Relaxed structures from a DFT study of these cases:
- a 2-atom Pt cluster on Ru(0001), with a quarter layer of O in hcp hollows (2×2)
- a single Pt adatom on Ru(0001), with a quarter layer of O in hcp hollows (2×2)
- a 3-atom Pt cluster on Ru(0001), with a quarter layer of O in hcp hollows (2×2)
- a 4-atom Pt cluster on Ru(0001), with a quarter layer of O in hcp hollows (2×2)
- a 5-atom Pt cluster on Ru(0001), with a quarter layer of O in hcp hollows (2×2)
- a 6-atom Pt cluster on Ru(0001), with a quarter layer of O in hcp hollows (2×2)

They can include metastable forms and reference structures, such as a clean host or a free molecule. Learned potentials proposed many of the starting structures, and made any amorphous part.

A slab (O4Pt4Ru64), relaxed in RPBE with the first 32 atoms held:
72
Lattice="10.788 0 0 -5.394 9.3427 0 0 0 26" pbc="T T F"
Ru -0.004 1.56 2
Ru 2.693 1.56 2
Ru 5.39 1.56 2
Ru 8.087 1.56 2
Ru -1.353 3.896 2
Ru 1.344 3.896 2
Ru 4.041 3.896 2
Ru 6.738 3.896 2
Ru -2.701 6.231 2
Ru -0.004 6.231 2
Ru 2.693 6.231 2
Ru 5.39 6.231 2
Ru -4.05 8.567 2
Ru -1.353 8.567 2
Ru 1.344 8.567 2
Ru 4.041 8.567 2
Ru 1.344 0.781 4.126
Ru 4.041 0.781 4.126
Ru 6.738 0.781 4.126
Ru 9.435 0.781 4.126
Ru -0.004 3.117 4.126
Ru 2.693 3.117 4.126
Ru 5.39 3.117 4.126
Ru 8.087 3.117 4.126
Ru -1.353 5.453 4.126
Ru 1.344 5.453 4.126
Ru 4.041 5.453 4.126
Ru 6.738 5.453 4.126
Ru -2.701 7.788 4.126
Ru -0.004 7.788 4.126
Ru 2.693 7.788 4.126
Ru 5.39 7.788 4.126
Ru 2.693 1.545 6.295
Ru 8.087 1.53 6.327
Ru -0.002 1.559 6.252
Ru 5.388 1.559 6.252
Ru -1.327 3.91 6.327
Ru 1.327 3.906 6.327
Ru 4.06 3.906 6.327
Ru 6.713 3.91 6.327
Ru -2.701 6.233 6.253
Ru -0.004 6.21 6.327
Ru 2.693 6.231 6.282
Ru 5.39 6.21 6.327
Ru -4.037 8.574 6.295
Ru -1.365 8.574 6.295
Ru 1.363 8.577 6.327
Ru 4.023 8.577 6.327
Ru 1.432 0.73 8.414
Ru 3.953 0.73 8.414
Ru 2.693 3.109 8.36
Ru 8.087 3.117 8.409
Ru -0.011 7.792 8.36
Ru 5.397 7.792 8.36
Ru -2.701 7.89 8.415
Ru 6.779 0.723 8.504
Ru 9.395 0.723 8.505
Ru 0.026 3.181 8.505
Ru 5.36 3.181 8.505
Ru -1.282 5.446 8.504
Ru 1.287 5.42 8.48
Ru 4.098 5.42 8.48
Ru 6.668 5.446 8.505
Ru 2.693 7.854 8.48
O 0.128 1.484 9.65
O 5.258 1.483 9.65
O -2.701 6.383 9.65
O 2.693 6.231 9.673
Pt 8.087 1.541 10.627
Pt -1.337 3.905 10.627
Pt 6.722 3.905 10.627
Pt 8.087 3.117 12.717

A slab (O4Pt4Ru64), relaxed in PBEsol with the first 32 atoms held:
72
Lattice="10.788 0 0 -5.394 9.3427 0 0 0 26" pbc="T T F"
Ru -0.004 1.56 2
Ru 2.693 1.56 2
Ru 5.39 1.56 2
Ru 8.087 1.56 2
Ru -1.353 3.896 2
Ru 1.344 3.896 2
Ru 4.041 3.896 2
Ru 6.738 3.896 2
Ru -2.701 6.231 2
Ru -0.004 6.231 2
Ru 2.693 6.231 2
Ru 5.39 6.231 2
Ru -4.05 8.567 2
Ru -1.353 8.567 2
Ru 1.344 8.567 2
Ru 4.041 8.567 2
Ru 1.344 0.781 4.126
Ru 4.041 0.781 4.126
Ru 6.738 0.781 4.126
Ru 9.435 0.781 4.126
Ru -0.004 3.117 4.126
Ru 2.693 3.117 4.126
Ru 5.39 3.117 4.126
Ru 8.087 3.117 4.126
Ru -1.353 5.453 4.126
Ru 1.344 5.453 4.126
Ru 4.041 5.453 4.126
Ru 6.738 5.453 4.126
Ru -2.701 7.788 4.126
Ru -0.004 7.788 4.126
Ru 2.693 7.788 4.126
Ru 5.39 7.788 4.126
Ru 2.693 1.541 6.241
Ru 0 1.558 6.208
Ru 5.386 1.558 6.208
Ru -2.701 6.235 6.209
Ru 2.693 6.231 6.233
Ru -4.034 8.576 6.242
Ru -1.368 8.576 6.241
Ru 8.087 1.524 6.259
Ru -1.322 3.913 6.259
Ru 1.327 3.908 6.265
Ru 4.059 3.908 6.265
Ru 6.708 3.913 6.259
Ru -0.002 6.21 6.265
Ru 5.388 6.21 6.265
Ru 1.364 8.575 6.265
Ru 4.022 8.576 6.265
Ru 1.434 0.729 8.315
Ru 3.952 0.729 8.315
Ru 2.693 3.108 8.261
Ru 8.087 3.117 8.287
Ru -0.011 7.792 8.261
Ru 5.398 7.792 8.261
Ru -2.701 7.892 8.315
Ru 6.781 0.719 8.382
Ru 9.393 0.719 8.382
Ru 0.028 3.184 8.382
Ru 5.358 3.184 8.382
Ru -1.278 5.446 8.382
Ru 1.282 5.417 8.366
Ru 4.104 5.417 8.365
Ru 6.664 5.447 8.382
Ru 2.693 7.86 8.366
O 0.107 1.496 9.487
O 5.279 1.496 9.487
O 2.693 6.231 9.498
O -2.701 6.359 9.487
Pt 8.087 1.563 10.434
Pt -1.356 3.893 10.434
Pt 6.742 3.893 10.434
Pt 8.087 3.117 12.476

A slab (O4Pt5Ru64), relaxed in r2SCAN+rVV10 with the first 32 atoms held:
73
Lattice="10.788 0 0 -5.394 9.3427 0 0 0 26" pbc="T T F"
Ru -0.004 1.56 2
Ru 2.693 1.56 2
Ru 5.39 1.56 2
Ru 8.087 1.56 2
Ru -1.353 3.896 2
Ru 1.344 3.896 2
Ru 4.041 3.896 2
Ru 6.738 3.896 2
Ru -2.701 6.231 2
Ru -0.004 6.231 2
Ru 2.693 6.231 2
Ru 5.39 6.231 2
Ru -4.05 8.567 2
Ru -1.353 8.567 2
Ru 1.344 8.567 2
Ru 4.041 8.567 2
Ru 1.344 0.781 4.126
Ru 4.041 0.781 4.126
Ru 6.738 0.781 4.126
Ru 9.435 0.781 4.126
Ru -0.004 3.117 4.126
Ru 2.693 3.117 4.126
Ru 5.39 3.117 4.126
Ru 8.087 3.117 4.126
Ru -1.353 5.453 4.126
Ru 1.344 5.453 4.126
Ru 4.041 5.453 4.126
Ru 6.738 5.453 4.126
Ru -2.701 7.788 4.126
Ru -0.004 7.788 4.126
Ru 2.693 7.788 4.126
Ru 5.39 7.788 4.126
Ru -0.007 1.57 6.219
Ru 5.388 1.556 6.213
Ru -2.705 6.237 6.233
Ru 2.7 6.233 6.226
Ru 1.352 8.571 6.248
Ru 4.03 8.584 6.245
Ru 2.685 1.531 6.259
Ru 8.086 1.551 6.25
Ru -1.352 3.902 6.285
Ru 1.333 3.915 6.267
Ru 4.062 3.898 6.259
Ru 6.725 3.906 6.26
Ru -0.009 6.213 6.273
Ru 5.39 6.226 6.263
Ru -4.042 8.58 6.264
Ru -1.363 8.576 6.273
Ru 6.836 0.71 8.324
Ru 9.331 0.744 8.327
Ru 2.698 3.113 8.315
Ru 8.076 3.123 8.313
Ru -0.003 7.773 8.312
Ru 5.389 7.79 8.268
Ru 2.711 7.921 8.318
Ru 1.376 0.735 8.389
Ru 3.969 0.724 8.368
Ru 5.42 3.146 8.388
Ru -0.02 3.188 8.391
Ru -1.317 5.42 8.404
Ru 4.124 5.423 8.371
Ru 6.675 5.445 8.376
Ru 1.304 5.459 8.388
Ru -2.703 7.912 8.361
O 5.458 1.405 9.483
O -0.126 1.503 9.501
O -2.745 6.343 9.508
O 2.782 6.383 9.467
Pt 2.636 1.619 10.48
Pt 1.434 3.928 10.537
Pt 4.08 3.883 10.528
Pt 6.642 4.022 10.484
Pt -0.045 6.018 10.516

A slab (O4Pt5Ru64), relaxed in r2SCAN+rVV10 with the first 32 atoms held:
73
Lattice="10.788 0 0 -5.394 9.3427 0 0 0 26" pbc="T T F"
Ru -0.004 1.56 2
Ru 2.693 1.56 2
Ru 5.39 1.56 2
Ru 8.087 1.56 2
Ru -1.353 3.896 2
Ru 1.344 3.896 2
Ru 4.041 3.896 2
Ru 6.738 3.896 2
Ru -2.701 6.231 2
Ru -0.004 6.231 2
Ru 2.693 6.231 2
Ru 5.39 6.231 2
Ru -4.05 8.567 2
Ru -1.353 8.567 2
Ru 1.344 8.567 2
Ru 4.041 8.567 2
Ru 1.344 0.781 4.126
Ru 4.041 0.781 4.126
Ru 6.738 0.781 4.126
Ru 9.435 0.781 4.126
Ru -0.004 3.117 4.126
Ru 2.693 3.117 4.126
Ru 5.39 3.117 4.126
Ru 8.087 3.117 4.126
Ru -1.353 5.453 4.126
Ru 1.344 5.453 4.126
Ru 4.041 5.453 4.126
Ru 6.738 5.453 4.126
Ru -2.701 7.788 4.126
Ru -0.004 7.788 4.126
Ru 2.693 7.788 4.126
Ru 5.39 7.788 4.126
Ru -0.002 1.561 6.211
Ru 5.391 1.562 6.22
Ru 8.094 1.552 6.247
Ru -2.701 6.231 6.238
Ru 2.695 6.231 6.22
Ru 1.358 8.574 6.242
Ru 4.038 8.577 6.247
Ru 2.694 1.536 6.261
Ru -1.339 3.898 6.271
Ru 1.323 3.908 6.26
Ru 4.049 3.9 6.274
Ru 6.739 3.906 6.275
Ru -0.004 6.218 6.262
Ru 5.4 6.227 6.276
Ru -4.04 8.577 6.271
Ru -1.364 8.574 6.262
Ru 6.853 0.722 8.319
Ru 9.349 0.731 8.332
Ru 2.697 3.12 8.334
Ru 8.088 3.115 8.318
Ru 0.003 7.793 8.264
Ru 5.389 7.789 8.318
Ru 2.699 7.919 8.32
Ru 1.387 0.731 8.389
Ru 3.977 0.72 8.364
Ru 5.417 3.146 8.391
Ru -0.027 3.18 8.389
Ru -1.249 5.405 8.37
Ru 1.259 5.427 8.363
Ru 4.078 5.462 8.391
Ru 6.737 5.453 8.43
Ru -2.69 7.905 8.369
O 5.468 1.405 9.472
O -0.107 1.502 9.512
O -2.538 6.328 9.51
O 2.597 6.378 9.47
Pt 2.757 1.611 10.477
Pt 1.421 3.926 10.477
Pt 6.739 3.887 10.479
Pt 5.381 6.235 10.481
Pt 4.058 3.906 10.574

A slab (O4Pt5Ru64), relaxed in r2SCAN+rVV10 with the first 32 atoms held:
73
Lattice="10.788 0 0 -5.394 9.3427 0 0 0 26" pbc="T T F"
Ru -0.004 1.56 2
Ru 2.693 1.56 2
Ru 5.39 1.56 2
Ru 8.087 1.56 2
Ru -1.353 3.896 2
Ru 1.344 3.896 2
Ru 4.041 3.896 2
Ru 6.738 3.896 2
Ru -2.701 6.231 2
Ru -0.004 6.231 2
Ru 2.693 6.231 2
Ru 5.39 6.231 2
Ru -4.05 8.567 2
Ru -1.353 8.567 2
Ru 1.344 8.567 2
Ru 4.041 8.567 2
Ru 1.344 0.781 4.126
Ru 4.041 0.781 4.126
Ru 6.738 0.781 4.126
Ru 9.435 0.781 4.126
Ru -0.004 3.117 4.126
Ru 2.693 3.117 4.126
Ru 5.39 3.117 4.126
Ru 8.087 3.117 4.126
Ru -1.353 5.453 4.126
Ru 1.344 5.453 4.126
Ru 4.041 5.453 4.126
Ru 6.738 5.453 4.126
Ru -2.701 7.788 4.126
Ru -0.004 7.788 4.126
Ru 2.693 7.788 4.126
Ru 5.39 7.788 4.126
Ru 8.09 1.548 6.249
Ru -0.007 1.561 6.212
Ru 5.394 1.555 6.214
Ru -2.698 6.235 6.236
Ru 2.698 6.232 6.217
Ru 1.364 8.57 6.246
Ru 2.691 1.524 6.256
Ru -1.339 3.901 6.284
Ru 1.315 3.917 6.27
Ru 4.066 3.907 6.267
Ru 6.722 3.913 6.268
Ru -0.001 6.208 6.271
Ru 5.393 6.219 6.282
Ru -4.037 8.576 6.265
Ru -1.37 8.577 6.262
Ru 4.028 8.576 6.251
Ru 6.844 0.71 8.323
Ru 9.341 0.736 8.334
Ru 2.696 3.108 8.292
Ru 8.078 3.117 8.314
Ru 0.004 7.789 8.267
Ru 5.388 7.79 8.278
Ru 2.707 7.892 8.328
Ru 1.382 0.722 8.39
Ru 3.976 0.712 8.372
Ru 5.42 3.15 8.405
Ru -0.023 3.192 8.404
Ru -1.272 5.412 8.384
Ru 1.278 5.44 8.406
Ru 4.113 5.436 8.397
Ru 6.699 5.453 8.403
Ru -2.694 7.883 8.36
O 5.467 1.403 9.485
O -0.118 1.501 9.512
O -2.631 6.316 9.519
O 2.699 6.36 9.508
Pt 2.693 1.532 10.457
Pt 1.43 3.892 10.477
Pt 4.098 3.878 10.518
Pt 6.666 3.998 10.485
Pt 2.722 3.09 12.532

A slab (O4Pt5Ru64), relaxed in r2SCAN+rVV10 with the first 32 atoms held:
73
Lattice="10.788 0 0 -5.394 9.3427 0 0 0 26" pbc="T T F"
Ru -0.004 1.56 2
Ru 2.693 1.56 2
Ru 5.39 1.56 2
Ru 8.087 1.56 2
Ru -1.353 3.896 2
Ru 1.344 3.896 2
Ru 4.041 3.896 2
Ru 6.738 3.896 2
Ru -2.701 6.231 2
Ru -0.004 6.231 2
Ru 2.693 6.231 2
Ru 5.39 6.231 2
Ru -4.05 8.567 2
Ru -1.353 8.567 2
Ru 1.344 8.567 2
Ru 4.041 8.567 2
Ru 1.344 0.781 4.126
Ru 4.041 0.781 4.126
Ru 6.738 0.781 4.126
Ru 9.435 0.781 4.126
Ru -0.004 3.117 4.126
Ru 2.693 3.117 4.126
Ru 5.39 3.117 4.126
Ru 8.087 3.117 4.126
Ru -1.353 5.453 4.126
Ru 1.344 5.453 4.126
Ru 4.041 5.453 4.126
Ru 6.738 5.453 4.126
Ru -2.701 7.788 4.126
Ru -0.004 7.788 4.126
Ru 2.693 7.788 4.126
Ru 5.39 7.788 4.126
Ru 5.394 1.547 6.212
Ru 0 1.559 6.218
Ru 4.06 3.912 6.244
Ru -2.702 6.228 6.214
Ru 2.677 6.241 6.212
Ru 2.698 1.533 6.266
Ru 8.096 1.544 6.255
Ru -1.331 3.909 6.276
Ru 1.313 3.912 6.274
Ru 6.726 3.913 6.264
Ru -0.004 6.215 6.284
Ru 5.395 6.214 6.269
Ru -4.035 8.567 6.287
Ru -1.375 8.576 6.268
Ru 1.363 8.574 6.252
Ru 4.029 8.574 6.26
Ru 6.854 0.732 8.328
Ru 9.355 0.721 8.34
Ru 2.707 3.124 8.294
Ru 8.103 3.116 8.277
Ru 5.401 3.215 8.343
Ru -0.005 7.799 8.312
Ru 5.4 7.796 8.289
Ru 2.693 7.894 8.34
Ru 1.384 0.737 8.402
Ru 4.028 0.744 8.381
Ru -0.019 3.186 8.426
Ru -1.286 5.412 8.38
Ru 1.274 5.432 8.385
Ru 4.105 5.434 8.36
Ru 6.642 5.393 8.41
Ru -2.717 7.822 8.403
O -0.119 1.5 9.528
O 5.539 1.58 9.462
O -2.711 6.146 9.537
O 2.681 6.338 9.501
Pt 2.784 1.591 10.49
Pt 1.558 3.866 10.462
Pt 5.091 4.505 10.497
Pt -1.496 8.619 10.484
Pt 3.444 3.467 12.119

A slab (O4Pt5Ru64), relaxed in r2SCAN+rVV10 with the first 32 atoms held:
73
Lattice="10.788 0 0 -5.394 9.3427 0 0 0 26" pbc="T T F"
Ru -0.004 1.56 2
Ru 2.693 1.56 2
Ru 5.39 1.56 2
Ru 8.087 1.56 2
Ru -1.353 3.896 2
Ru 1.344 3.896 2
Ru 4.041 3.896 2
Ru 6.738 3.896 2
Ru -2.701 6.231 2
Ru -0.004 6.231 2
Ru 2.693 6.231 2
Ru 5.39 6.231 2
Ru -4.05 8.567 2
Ru -1.353 8.567 2
Ru 1.344 8.567 2
Ru 4.041 8.567 2
Ru 1.344 0.781 4.126
Ru 4.041 0.781 4.126
Ru 6.738 0.781 4.126
Ru 9.435 0.781 4.126
Ru -0.004 3.117 4.126
Ru 2.693 3.117 4.126
Ru 5.39 3.117 4.126
Ru 8.087 3.117 4.126
Ru -1.353 5.453 4.126
Ru 1.344 5.453 4.126
Ru 4.041 5.453 4.126
Ru 6.738 5.453 4.126
Ru -2.701 7.788 4.126
Ru -0.004 7.788 4.126
Ru 2.693 7.788 4.126
Ru 5.39 7.788 4.126
Ru -0.006 1.567 6.23
Ru 5.385 1.569 6.232
Ru 6.728 3.889 6.223
Ru 0.022 6.218 6.236
Ru 2.694 6.226 6.21
Ru -4.066 8.581 6.245
Ru -1.341 8.582 6.25
Ru 2.688 1.551 6.267
Ru 8.089 1.554 6.271
Ru -1.351 3.887 6.253
Ru 1.336 3.904 6.273
Ru 4.054 3.897 6.266
Ru -2.718 6.228 6.261
Ru 5.383 6.211 6.257
Ru 1.351 8.558 6.268
Ru 4.031 8.567 6.263
Ru 2.716 3.099 8.333
Ru 8.12 3.124 8.34
Ru -1.293 5.432 8.303
Ru 4.069 5.429 8.343
Ru -2.717 7.825 8.324
Ru -0.01 7.766 8.32
Ru 5.413 7.759 8.301
Ru 6.835 0.705 8.353
Ru 9.327 0.741 8.354
Ru 1.348 0.784 8.385
Ru 4.03 0.774 8.381
Ru -0.028 3.229 8.368
Ru 5.35 3.17 8.397
Ru 1.317 5.402 8.384
Ru 6.672 5.46 8.373
Ru 2.711 7.88 8.362
O 5.504 1.513 9.521
O -0.144 1.625 9.498
O 2.732 6.255 9.537
O 6.786 3.891 9.593
Pt -2.74 6.248 10.433
Pt 2.665 1.42 10.488
Pt -0.117 6.179 10.468
Pt -4.13 8.408 10.466
Pt -1.337 8.514 10.529

A slab (O4Pt5Ru64), relaxed in RPBE with the first 32 atoms held:
73
Lattice="10.788 0 0 -5.394 9.3427 0 0 0 26" pbc="T T F"
Ru -0.004 1.56 2
Ru 2.693 1.56 2
Ru 5.39 1.56 2
Ru 8.087 1.56 2
Ru -1.353 3.896 2
Ru 1.344 3.896 2
Ru 4.041 3.896 2
Ru 6.738 3.896 2
Ru -2.701 6.231 2
Ru -0.004 6.231 2
Ru 2.693 6.231 2
Ru 5.39 6.231 2
Ru -4.05 8.567 2
Ru -1.353 8.567 2
Ru 1.344 8.567 2
Ru 4.041 8.567 2
Ru 1.344 0.781 4.126
Ru 4.041 0.781 4.126
Ru 6.738 0.781 4.126
Ru 9.435 0.781 4.126
Ru -0.004 3.117 4.126
Ru 2.693 3.117 4.126
Ru 5.39 3.117 4.126
Ru 8.087 3.117 4.126
Ru -1.353 5.453 4.126
Ru 1.344 5.453 4.126
Ru 4.041 5.453 4.126
Ru 6.738 5.453 4.126
Ru -2.701 7.788 4.126
Ru -0.004 7.788 4.126
Ru 2.693 7.788 4.126
Ru 5.39 7.788 4.126
Ru 2.686 1.541 6.314
Ru -0.004 1.57 6.259
Ru 5.389 1.558 6.255
Ru 8.088 1.556 6.294
Ru -1.349 3.903 6.341
Ru 1.337 3.912 6.33
Ru 4.058 3.893 6.32
Ru 6.725 3.902 6.318
Ru -2.702 6.233 6.278
Ru -0.005 6.214 6.332
Ru 2.7 6.228 6.269
Ru 5.392 6.225 6.319
Ru -4.042 8.579 6.314
Ru -1.361 8.575 6.323
Ru 1.35 8.568 6.291
Ru 4.033 8.579 6.289
Ru 6.834 0.711 8.405
Ru 9.339 0.745 8.408
Ru 2.696 3.11 8.424
Ru 8.08 3.123 8.4
Ru -0.002 7.778 8.397
Ru 5.388 7.791 8.352
Ru -2.703 7.901 8.449
Ru 2.712 7.909 8.4
Ru 1.371 0.737 8.494
Ru 3.977 0.726 8.463
Ru 5.421 3.136 8.507
Ru -0.021 3.174 8.495
Ru -1.318 5.425 8.518
Ru 4.121 5.424 8.474
Ru 6.683 5.447 8.483
Ru 1.311 5.459 8.508
O 5.472 1.374 9.624
O -0.144 1.484 9.647
O 2.797 6.403 9.611
O -2.752 6.358 9.658
Pt 2.642 1.586 10.647
Pt 6.673 4.015 10.644
Pt 1.412 3.917 10.705
Pt 4.085 3.889 10.698
Pt -0.049 6.054 10.681

A slab (O4Pt5Ru64), relaxed in PBEsol with the first 32 atoms held:
73
Lattice="10.788 0 0 -5.394 9.3427 0 0 0 26" pbc="T T F"
Ru -0.004 1.56 2
Ru 2.693 1.56 2
Ru 5.39 1.56 2
Ru 8.087 1.56 2
Ru -1.353 3.896 2
Ru 1.344 3.896 2
Ru 4.041 3.896 2
Ru 6.738 3.896 2
Ru -2.701 6.231 2
Ru -0.004 6.231 2
Ru 2.693 6.231 2
Ru 5.39 6.231 2
Ru -4.05 8.567 2
Ru -1.353 8.567 2
Ru 1.344 8.567 2
Ru 4.041 8.567 2
Ru 1.344 0.781 4.126
Ru 4.041 0.781 4.126
Ru 6.738 0.781 4.126
Ru 9.435 0.781 4.126
Ru -0.004 3.117 4.126
Ru 2.693 3.117 4.126
Ru 5.39 3.117 4.126
Ru 8.087 3.117 4.126
Ru -1.353 5.453 4.126
Ru 1.344 5.453 4.126
Ru 4.041 5.453 4.126
Ru 6.738 5.453 4.126
Ru -2.701 7.788 4.126
Ru -0.004 7.788 4.126
Ru 2.693 7.788 4.126
Ru 5.39 7.788 4.126
Ru -0.005 1.568 6.215
Ru 5.39 1.553 6.21
Ru 8.088 1.554 6.243
Ru 4.061 3.898 6.249
Ru -2.701 6.234 6.229
Ru 2.703 6.232 6.219
Ru 1.352 8.569 6.24
Ru 4.031 8.582 6.238
Ru 2.687 1.532 6.25
Ru -1.35 3.899 6.279
Ru 1.331 3.912 6.259
Ru 6.726 3.903 6.252
Ru -0.008 6.215 6.265
Ru 5.392 6.229 6.257
Ru -4.041 8.576 6.257
Ru -1.362 8.574 6.267
Ru 6.836 0.711 8.311
Ru 9.337 0.746 8.313
Ru 2.697 3.116 8.301
Ru 8.078 3.124 8.308
Ru -0.002 7.778 8.306
Ru 5.387 7.792 8.258
Ru -2.702 7.896 8.349
Ru 2.712 7.913 8.304
Ru 1.379 0.731 8.373
Ru 3.972 0.722 8.356
Ru 5.416 3.136 8.368
Ru -0.018 3.178 8.383
Ru -1.315 5.418 8.393
Ru 4.126 5.423 8.356
Ru 6.681 5.445 8.361
Ru 1.316 5.459 8.366
O 5.458 1.403 9.467
O -0.116 1.496 9.486
O -2.743 6.33 9.496
O 2.787 6.376 9.451
Pt 2.634 1.638 10.452
Pt 1.433 3.945 10.509
Pt 4.075 3.877 10.503
Pt 6.633 4.004 10.452
Pt -0.016 6.056 10.477

A slab (O4Pt5Ru64), relaxed in RPBE with the first 32 atoms held:
73
Lattice="10.788 0 0 -5.394 9.3427 0 0 0 26" pbc="T T F"
Ru -0.004 1.56 2
Ru 2.693 1.56 2
Ru 5.39 1.56 2
Ru 8.087 1.56 2
Ru -1.353 3.896 2
Ru 1.344 3.896 2
Ru 4.041 3.896 2
Ru 6.738 3.896 2
Ru -2.701 6.231 2
Ru -0.004 6.231 2
Ru 2.693 6.231 2
Ru 5.39 6.231 2
Ru -4.05 8.567 2
Ru -1.353 8.567 2
Ru 1.344 8.567 2
Ru 4.041 8.567 2
Ru 1.344 0.781 4.126
Ru 4.041 0.781 4.126
Ru 6.738 0.781 4.126
Ru 9.435 0.781 4.126
Ru -0.004 3.117 4.126
Ru 2.693 3.117 4.126
Ru 5.39 3.117 4.126
Ru 8.087 3.117 4.126
Ru -1.353 5.453 4.126
Ru 1.344 5.453 4.126
Ru 4.041 5.453 4.126
Ru 6.738 5.453 4.126
Ru -2.701 7.788 4.126
Ru -0.004 7.788 4.126
Ru 2.693 7.788 4.126
Ru 5.39 7.788 4.126
Ru 2.691 1.534 6.315
Ru -0.005 1.561 6.252
Ru 5.393 1.559 6.256
Ru 8.09 1.554 6.295
Ru -1.34 3.9 6.336
Ru 1.322 3.913 6.33
Ru 4.062 3.903 6.33
Ru 6.723 3.909 6.327
Ru -2.7 6.233 6.278
Ru 0.001 6.21 6.323
Ru 2.699 6.229 6.258
Ru 5.393 6.218 6.34
Ru -4.039 8.578 6.316
Ru -1.368 8.578 6.313
Ru 1.36 8.569 6.29
Ru 4.033 8.573 6.296
Ru 6.836 0.714 8.406
Ru 9.347 0.738 8.416
Ru 2.694 3.11 8.402
Ru 8.079 3.117 8.403
Ru 0.005 7.789 8.352
Ru 5.389 7.791 8.364
Ru -2.693 7.874 8.45
Ru 2.706 7.884 8.412
Ru 1.376 0.728 8.498
Ru 3.979 0.718 8.475
Ru 5.419 3.146 8.528
Ru -0.023 3.184 8.508
Ru -1.28 5.419 8.477
Ru 1.284 5.442 8.515
Ru 4.106 5.439 8.507
Ru 6.709 5.458 8.519
O 5.478 1.377 9.63
O -0.138 1.49 9.656
O -2.619 6.332 9.673
O 2.695 6.383 9.656
Pt 2.69 1.513 10.628
Pt 1.404 3.898 10.649
Pt 6.697 3.998 10.65
Pt 4.1 3.889 10.696
Pt 2.699 3.084 12.75

A slab (O4Pt5Ru64), relaxed in PBEsol with the first 32 atoms held:
73
Lattice="10.788 0 0 -5.394 9.3427 0 0 0 26" pbc="T T F"
Ru -0.004 1.56 2
Ru 2.693 1.56 2
Ru 5.39 1.56 2
Ru 8.087 1.56 2
Ru -1.353 3.896 2
Ru 1.344 3.896 2
Ru 4.041 3.896 2
Ru 6.738 3.896 2
Ru -2.701 6.231 2
Ru -0.004 6.231 2
Ru 2.693 6.231 2
Ru 5.39 6.231 2
Ru -4.05 8.567 2
Ru -1.353 8.567 2
Ru 1.344 8.567 2
Ru 4.041 8.567 2
Ru 1.344 0.781 4.126
Ru 4.041 0.781 4.126
Ru 6.738 0.781 4.126
Ru 9.435 0.781 4.126
Ru -0.004 3.117 4.126
Ru 2.693 3.117 4.126
Ru 5.39 3.117 4.126
Ru 8.087 3.117 4.126
Ru -1.353 5.453 4.126
Ru 1.344 5.453 4.126
Ru 4.041 5.453 4.126
Ru 6.738 5.453 4.126
Ru -2.701 7.788 4.126
Ru -0.004 7.788 4.126
Ru 2.693 7.788 4.126
Ru 5.39 7.788 4.126
Ru 2.692 1.526 6.249
Ru -0.006 1.561 6.209
Ru 5.394 1.555 6.21
Ru 8.09 1.55 6.241
Ru -2.698 6.234 6.23
Ru 2.698 6.232 6.213
Ru 1.362 8.569 6.237
Ru 4.03 8.575 6.242
Ru -1.34 3.9 6.275
Ru 1.316 3.916 6.262
Ru 4.064 3.907 6.258
Ru 6.724 3.911 6.259
Ru -0.002 6.21 6.262
Ru 5.392 6.22 6.274
Ru -4.038 8.576 6.256
Ru -1.369 8.577 6.253
Ru 6.84 0.712 8.309
Ru 9.346 0.738 8.319
Ru 2.697 3.109 8.281
Ru 8.079 3.117 8.307
Ru 0.004 7.79 8.256
Ru 5.388 7.791 8.266
Ru -2.695 7.876 8.345
Ru 2.706 7.888 8.314
Ru 1.381 0.723 8.377
Ru 3.978 0.713 8.359
Ru 5.418 3.145 8.384
Ru -0.021 3.189 8.39
Ru -1.278 5.415 8.369
Ru 1.28 5.443 8.391
Ru 4.11 5.438 8.384
Ru 6.702 5.455 8.387
O 5.465 1.407 9.466
O -0.112 1.502 9.493
O -2.635 6.313 9.504
O 2.697 6.357 9.49
Pt 2.695 1.548 10.434
Pt 1.435 3.896 10.452
Pt 4.101 3.875 10.496
Pt 6.666 3.986 10.452
Pt 2.72 3.094 12.503

A slab (O4Pt6Ru64), relaxed in r2SCAN+rVV10 with the first 32 atoms held:
74
Lattice="10.788 0 0 -5.394 9.3427 0 0 0 26" pbc="T T F"
Ru -0.004 1.56 2
Ru 2.693 1.56 2
Ru 5.39 1.56 2
Ru 8.087 1.56 2
Ru -1.353 3.896 2
Ru 1.344 3.896 2
Ru 4.041 3.896 2
Ru 6.738 3.896 2
Ru -2.701 6.231 2
Ru -0.004 6.231 2
Ru 2.693 6.231 2
Ru 5.39 6.231 2
Ru -4.05 8.567 2
Ru -1.353 8.567 2
Ru 1.344 8.567 2
Ru 4.041 8.567 2
Ru 1.344 0.781 4.126
Ru 4.041 0.781 4.126
Ru 6.738 0.781 4.126
Ru 9.435 0.781 4.126
Ru -0.004 3.117 4.126
Ru 2.693 3.117 4.126
Ru 5.39 3.117 4.126
Ru 8.087 3.117 4.126
Ru -1.353 5.453 4.126
Ru 1.344 5.453 4.126
Ru 4.041 5.453 4.126
Ru 6.738 5.453 4.126
Ru -2.701 7.788 4.126
Ru -0.004 7.788 4.126
Ru 2.693 7.788 4.126
Ru 5.39 7.788 4.126
Ru -0.003 1.558 6.232
Ru 5.389 1.562 6.207
Ru 4.059 3.898 6.247
Ru -2.706 6.225 6.229
Ru 2.692 6.23 6.229
Ru 5.387 6.225 6.247
Ru 2.692 1.547 6.267
Ru 8.086 1.553 6.262
Ru -1.343 3.894 6.28
Ru 1.329 3.89 6.274
Ru 6.73 3.889 6.254
Ru -0.011 6.23 6.274
Ru -4.04 8.573 6.264
Ru -1.374 8.575 6.261
Ru 1.361 8.582 6.254
Ru 4.036 8.576 6.253
Ru 2.696 3.094 8.33
Ru 8.091 3.117 8.322
Ru 6.63 5.381 8.329
Ru -0.007 7.792 8.342
Ru 5.382 7.773 8.267
Ru 2.704 7.911 8.337
Ru 1.441 0.717 8.362
Ru 9.352 0.726 8.359
Ru 3.976 0.755 8.38
Ru 6.816 0.769 8.367
Ru -0.013 3.128 8.399
Ru 5.397 3.192 8.354
Ru -1.344 5.412 8.395
Ru 1.308 5.428 8.378
Ru 4.127 5.396 8.358
Ru -2.732 7.868 8.368
O 2.806 6.33 9.434
O 0.007 1.402 9.498
O 5.43 1.615 9.509
O -2.874 6.237 9.478
Pt -1.263 3.939 10.52
Pt 3.918 3.873 10.47
Pt 1.366 3.964 10.54
Pt -1.359 8.505 10.479
Pt 1.326 8.505 10.484
Pt 0.001 6.253 10.596
